Relaxed structures from a DFT study of SiH2CH2CHCH2 adsorbed on Ni-terminated δ-Ni2Si(100) (axes b < a < c)

They can include metastable forms and reference structures, such as a clean host or a free molecule. Learned potentials proposed many of the starting structures, and made any amorphous part.

A slab (C3H7Ni48Si25), relaxed in rev-vdW-DF2 with the first 32 atoms held:
83
Lattice="10.2355 0 0 -0.551 10.2207 0 0 0 22.5" pbc="T T F"
Ni 0.311 1.679 6
Ni 7.85 4.234 6
Ni 5.154 6.789 6
Ni 2.457 9.344 6
Ni 4.737 0.949 6.646
Ni 2.041 3.504 6.646
Ni 9.58 6.059 6.646
Ni 6.883 8.614 6.646
Si 9.008 0.055 6.872
Si 6.311 2.61 6.872
Si 3.615 5.165 6.872
Si 0.918 7.72 6.872
Si 2.542 1.332 7.232
Si -0.155 3.887 7.232
Si 7.384 6.443 7.232
Si 4.687 8.998 7.232
Ni 8.507 2.226 7.459
Ni 5.81 4.782 7.459
Ni 3.114 7.337 7.459
Ni 0.417 9.892 7.459
Ni 6.777 0.401 8.104
Ni 4.081 2.956 8.104
Ni 1.384 5.511 8.104
Ni 8.923 8.067 8.104
Ni 0.762 2.154 8.508
Ni 8.3 4.709 8.508
Ni 5.604 7.264 8.508
Ni 2.907 9.819 8.508
Ni 9.268 0.329 9.154
Ni 6.571 2.884 9.154
Ni 3.874 5.439 9.154
Ni 1.178 7.994 9.154
Si 5 1.225 9.346
Si 2.312 3.777 9.342
Si 9.841 6.339 9.324
Si 7.139 8.895 9.348
Si 6.059 5.052 9.687
Si 8.729 2.471 9.796
Si 3.349 7.564 9.8
Si 0.654 10.142 9.782
Ni 2.8 1.604 9.932
Ni 0.083 4.138 9.903
Ni 7.623 6.698 9.913
Ni 4.916 9.237 9.935
Ni 7.203 0.822 10.527
Ni 4.614 3.519 10.643
Ni 1.797 5.939 10.579
Ni 9.321 8.528 10.563
Ni 0.361 1.718 11.036
Ni 2.501 9.382 11.044
Ni 7.708 4.233 11.073
Ni 5.168 6.659 11.102
Ni 4.718 0.943 11.57
Ni 2.047 3.51 11.58
Ni 9.485 5.952 11.551
Ni 6.832 8.575 11.58
Si 0.87 7.673 11.999
Ni 8.476 2.173 12.213
Si 6.246 2.575 12.221
Si -0.159 3.792 12.191
Si 7.288 6.417 12.192
Ni 3.084 7.3 12.249
Ni 0.387 9.876 12.227
Si 2.532 1.33 12.257
Si 3.589 5.092 12.268
Si 4.654 8.975 12.264
Si 8.368 10.18 12.287
Ni 6.716 0.377 12.885
Ni 5.846 4.777 12.864
Ni 8.904 7.983 12.927
Ni 4.055 2.914 12.951
Ni 1.278 5.47 12.982
Si 9.512 6.055 13.924
H 0.792 5.832 14.532
H 9.283 7.608 14.475
H 8.405 3.958 14.713
C 6.802 5.412 14.672
H 6.572 6.475 14.819
C 5.735 4.503 14.876
C 8.247 5.03 14.923
H 5.966 3.479 15.183
H 4.771 4.888 15.216
H 8.467 5.182 15.997

A slab (C3H7Ni48Si25), relaxed in rev-vdW-DF2 with the first 32 atoms held:
83
Lattice="10.2355 0 0 -0.551 10.2207 0 0 0 22.5" pbc="T T F"
Ni 0.311 1.679 6
Ni 7.85 4.234 6
Ni 5.154 6.789 6
Ni 2.457 9.344 6
Ni 4.737 0.949 6.646
Ni 2.041 3.504 6.646
Ni 9.58 6.059 6.646
Ni 6.883 8.614 6.646
Si 9.008 0.055 6.872
Si 6.311 2.61 6.872
Si 3.615 5.165 6.872
Si 0.918 7.72 6.872
Si 2.542 1.332 7.232
Si -0.155 3.887 7.232
Si 7.384 6.443 7.232
Si 4.687 8.998 7.232
Ni 8.507 2.226 7.459
Ni 5.81 4.782 7.459
Ni 3.114 7.337 7.459
Ni 0.417 9.892 7.459
Ni 6.777 0.401 8.104
Ni 4.081 2.956 8.104
Ni 1.384 5.511 8.104
Ni 8.923 8.067 8.104
Ni 0.762 2.154 8.508
Ni 8.3 4.709 8.508
Ni 5.604 7.264 8.508
Ni 2.907 9.819 8.508
Ni 9.268 0.329 9.154
Ni 6.571 2.884 9.154
Ni 3.874 5.439 9.154
Ni 1.178 7.994 9.154
Si 4.987 1.23 9.322
Si 7.138 8.879 9.286
Si 2.294 3.781 9.358
Si 9.847 6.319 9.356
Si 8.742 2.479 9.758
Si 6.04 5.024 9.795
Si 3.345 7.578 9.787
Si 0.654 10.128 9.783
Ni 2.775 1.586 9.934
Ni 7.618 6.681 9.916
Ni 4.927 9.259 9.898
Ni 0.079 4.133 9.963
Ni 4.487 3.422 10.534
Ni 1.814 5.952 10.537
Ni 7.195 0.887 10.568
Ni 9.359 8.449 10.566
Ni 0.322 1.716 11.03
Ni 2.53 9.395 11.032
Ni 7.884 4.203 11.072
Ni 5.186 6.845 11.058
Ni 6.859 8.613 11.501
Ni 4.744 0.939 11.552
Ni 2.017 3.472 11.592
Ni 9.521 6.031 11.595
Si 8.979 0.006 11.962
Si 6.263 2.565 12.195
Ni 5.786 4.784 12.225
Si 7.367 6.473 12.243
Ni 3.078 7.322 12.235
Si 0.83 7.63 12.226
Si 4.679 8.99 12.227
Ni 0.431 9.86 12.184
Si 2.546 1.317 12.267
Si -0.183 3.855 12.313
Si 3.542 5.1 12.285
Ni 8.503 2.166 12.402
Ni 4.068 2.923 12.887
Ni 1.341 5.473 12.883
Ni 6.756 0.362 12.962
Ni 8.878 8.162 12.997
Si 8.233 1.215 14.481
H 6.867 0.248 14.567
C 9.286 8.925 14.937
C 8.303 7.929 14.953
H 0.303 0.728 15.12
H 7.25 8.19 15.089
H 0.083 8.594 15.094
H 8.577 6.903 15.205
C 9.606 0.159 15.283
H 7.873 2.247 15.509
H 9.407 0.215 16.372

A slab (C3H7Ni48Si25), relaxed in rev-vdW-DF2 with the first 32 atoms held:
83
Lattice="10.2355 0 0 -0.551 10.2207 0 0 0 22.5" pbc="T T F"
Ni 0.311 1.679 6
Ni 7.85 4.234 6
Ni 5.154 6.789 6
Ni 2.457 9.344 6
Ni 4.737 0.949 6.646
Ni 2.041 3.504 6.646
Ni 9.58 6.059 6.646
Ni 6.883 8.614 6.646
Si 9.008 0.055 6.872
Si 6.311 2.61 6.872
Si 3.615 5.165 6.872
Si 0.918 7.72 6.872
Si 2.542 1.332 7.232
Si -0.155 3.887 7.232
Si 7.384 6.443 7.232
Si 4.687 8.998 7.232
Ni 8.507 2.226 7.459
Ni 5.81 4.782 7.459
Ni 3.114 7.337 7.459
Ni 0.417 9.892 7.459
Ni 6.777 0.401 8.104
Ni 4.081 2.956 8.104
Ni 1.384 5.511 8.104
Ni 8.923 8.067 8.104
Ni 0.762 2.154 8.508
Ni 8.3 4.709 8.508
Ni 5.604 7.264 8.508
Ni 2.907 9.819 8.508
Ni 9.268 0.329 9.154
Ni 6.571 2.884 9.154
Ni 3.874 5.439 9.154
Ni 1.178 7.994 9.154
Si 4.997 1.215 9.309
Si 2.29 3.783 9.309
Si 9.831 6.335 9.354
Si 7.149 8.877 9.351
Si 8.74 2.462 9.777
Si 6.046 5.032 9.757
Si 3.345 7.582 9.794
Si 0.649 10.134 9.784
Ni 2.787 1.593 9.902
Ni 0.075 4.139 9.931
Ni 4.922 9.236 9.926
Ni 7.617 6.688 9.959
Ni 1.787 5.98 10.53
Ni 9.356 8.504 10.534
Ni 7.206 0.789 10.575
Ni 4.51 3.436 10.574
Ni 0.388 1.729 11.031
Ni 7.856 4.275 11.03
Ni 5.192 6.755 11.076
Ni 2.494 9.411 11.052
Ni 4.717 0.95 11.538
Ni 2.039 3.502 11.533
Ni 9.557 6.025 11.588
Ni 6.834 8.582 11.586
Si 6.278 2.548 12.019
Si 2.524 1.333 12.229
Ni 8.528 2.205 12.163
Si 3.569 5.13 12.165
Ni 3.087 7.343 12.219
Ni 0.384 9.875 12.232
Si 8.375 10.189 12.219
Si -0.147 3.878 12.268
Si 7.358 6.404 12.308
Si 0.846 7.654 12.282
Si 4.677 9.019 12.251
Ni 5.809 4.714 12.415
Ni 1.378 5.48 12.884
Ni 8.885 8.024 12.879
Ni 6.752 0.447 13.013
Ni 4.017 2.95 12.965
Si 5.472 3.817 14.503
H 4.043 2.943 14.576
C 7.302 0.099 14.976
C 6.338 1.104 14.997
H 5.291 0.803 15.114
H 7.688 2.791 15.124
H 6.47 9.277 15.139
H 8.352 0.346 15.155
C 6.633 2.544 15.332
H 5.167 4.886 15.511
H 6.482 2.677 16.422

A slab (C3H7Ni48Si25), relaxed in rev-vdW-DF2 with the first 32 atoms held:
83
Lattice="10.2355 0 0 -0.551 10.2207 0 0 0 22.5" pbc="T T F"
Ni 0.311 1.679 6
Ni 7.85 4.234 6
Ni 5.154 6.789 6
Ni 2.457 9.344 6
Ni 4.737 0.949 6.646
Ni 2.041 3.504 6.646
Ni 9.58 6.059 6.646
Ni 6.883 8.614 6.646
Si 9.008 0.055 6.872
Si 6.311 2.61 6.872
Si 3.615 5.165 6.872
Si 0.918 7.72 6.872
Si 2.542 1.332 7.232
Si -0.155 3.887 7.232
Si 7.384 6.443 7.232
Si 4.687 8.998 7.232
Ni 8.507 2.226 7.459
Ni 5.81 4.782 7.459
Ni 3.114 7.337 7.459
Ni 0.417 9.892 7.459
Ni 6.777 0.401 8.104
Ni 4.081 2.956 8.104
Ni 1.384 5.511 8.104
Ni 8.923 8.067 8.104
Ni 0.762 2.154 8.508
Ni 8.3 4.709 8.508
Ni 5.604 7.264 8.508
Ni 2.907 9.819 8.508
Ni 9.268 0.329 9.154
Ni 6.571 2.884 9.154
Ni 3.874 5.439 9.154
Ni 1.178 7.994 9.154
Si 4.991 1.235 9.34
Si 9.855 6.333 9.345
Si 7.149 8.892 9.315
Si 2.306 3.784 9.352
Si 3.361 7.607 9.695
Si 8.743 2.475 9.781
Si 6.031 5.022 9.797
Si 0.649 10.118 9.8
Ni 2.766 1.572 9.931
Ni 0.106 4.162 9.934
Ni 7.624 6.689 9.895
Ni 4.928 9.255 9.892
Ni 4.498 3.382 10.528
Ni 7.171 0.855 10.568
Ni 9.341 8.489 10.579
Ni 1.932 6.085 10.672
Ni 0.349 1.716 11.046
Ni 7.903 4.268 11.036
Ni 5.019 6.782 11.072
Ni 2.462 9.228 11.101
Ni 6.794 8.503 11.537
Ni 4.684 0.92 11.568
Ni 2.02 3.498 11.573
Ni 9.592 6.067 11.58
Si 8.4 10.218 12.01
Si 4.6 8.986 12.146
Ni 8.465 2.198 12.229
Ni 5.778 4.72 12.213
Si 7.385 6.338 12.177
Ni 0.378 9.851 12.25
Si 2.502 1.309 12.261
Si 6.215 2.508 12.297
Si -0.178 3.871 12.253
Si 3.545 5.134 12.282
Si 0.9 7.643 12.324
Ni 6.737 0.299 12.944
Ni 4.016 2.929 12.892
Ni 3.197 7.371 12.855
Ni 1.337 5.445 12.955
Ni 8.805 8.025 12.982
Si 6.763 8.566 13.911
H 8.29 8.378 14.52
H 6.537 10.112 14.489
C 4.202 7.182 14.811
C 3.224 8.171 14.791
H 3.496 9.231 14.785
H 6.197 6.412 14.901
C 5.692 7.39 14.979
H 3.877 6.173 15.086
H 2.215 7.943 15.138
H 5.857 7.73 16.022

A slab (C3H7Ni48Si25), relaxed in rev-vdW-DF2 with the first 32 atoms held:
83
Lattice="10.2355 0 0 -0.551 10.2207 0 0 0 22.5" pbc="T T F"
Ni 0.311 1.679 6
Ni 7.85 4.234 6
Ni 5.154 6.789 6
Ni 2.457 9.344 6
Ni 4.737 0.949 6.646
Ni 2.041 3.504 6.646
Ni 9.58 6.059 6.646
Ni 6.883 8.614 6.646
Si 9.008 0.055 6.872
Si 6.311 2.61 6.872
Si 3.615 5.165 6.872
Si 0.918 7.72 6.872
Si 2.542 1.332 7.232
Si -0.155 3.887 7.232
Si 7.384 6.443 7.232
Si 4.687 8.998 7.232
Ni 8.507 2.226 7.459
Ni 5.81 4.782 7.459
Ni 3.114 7.337 7.459
Ni 0.417 9.892 7.459
Ni 6.777 0.401 8.104
Ni 4.081 2.956 8.104
Ni 1.384 5.511 8.104
Ni 8.923 8.067 8.104
Ni 0.762 2.154 8.508
Ni 8.3 4.709 8.508
Ni 5.604 7.264 8.508
Ni 2.907 9.819 8.508
Ni 9.268 0.329 9.154
Ni 6.571 2.884 9.154
Ni 3.874 5.439 9.154
Ni 1.178 7.994 9.154
Si 2.301 3.774 9.305
Si 9.832 6.338 9.335
Si 5.006 1.214 9.351
Si 7.138 8.89 9.358
Si 3.36 7.598 9.723
Si 8.74 2.473 9.784
Si 6.041 5.022 9.785
Si 0.647 10.136 9.784
Ni 2.779 1.578 9.916
Ni 0.105 4.157 9.914
Ni 7.615 6.688 9.94
Ni 4.925 9.248 9.944
Ni 7.206 0.848 10.537
Ni 9.316 8.533 10.523
Ni 4.525 3.354 10.562
Ni 1.853 6.052 10.651
Ni 0.335 1.72 11.039
Ni 7.896 4.27 11.038
Ni 5.116 6.831 11.048
Ni 2.489 9.288 11.06
Ni 2.003 3.479 11.55
Ni 4.699 0.92 11.588
Ni 9.59 6.03 11.578
Ni 6.852 8.566 11.59
Si 3.614 5.15 11.933
Si 0.856 7.691 12.068
Si 2.535 1.275 12.218
Ni 8.478 2.186 12.243
Si 10.022 3.881 12.215
Ni 5.813 4.748 12.209
Ni 0.375 9.884 12.216
Si 6.246 2.52 12.277
Si 7.386 6.416 12.278
Si 4.656 8.956 12.265
Si 8.372 10.191 12.302
Ni 3.09 7.311 12.608
Ni 6.73 0.344 12.892
Ni 8.912 8.018 12.878
Ni 4.029 2.957 12.959
Ni 1.384 5.428 13.069
Si 2.115 3.532 13.942
H 3.694 3.331 14.493
C 3.473 7.469 14.592
C 2.171 6.902 14.682
H 4.34 6.842 14.827
H 1.342 7.611 14.78
H 1.337 2.714 14.919
H 3.574 8.519 14.878
C 1.853 5.519 15.063
H 2.674 5.06 15.638
H 0.901 5.409 15.594
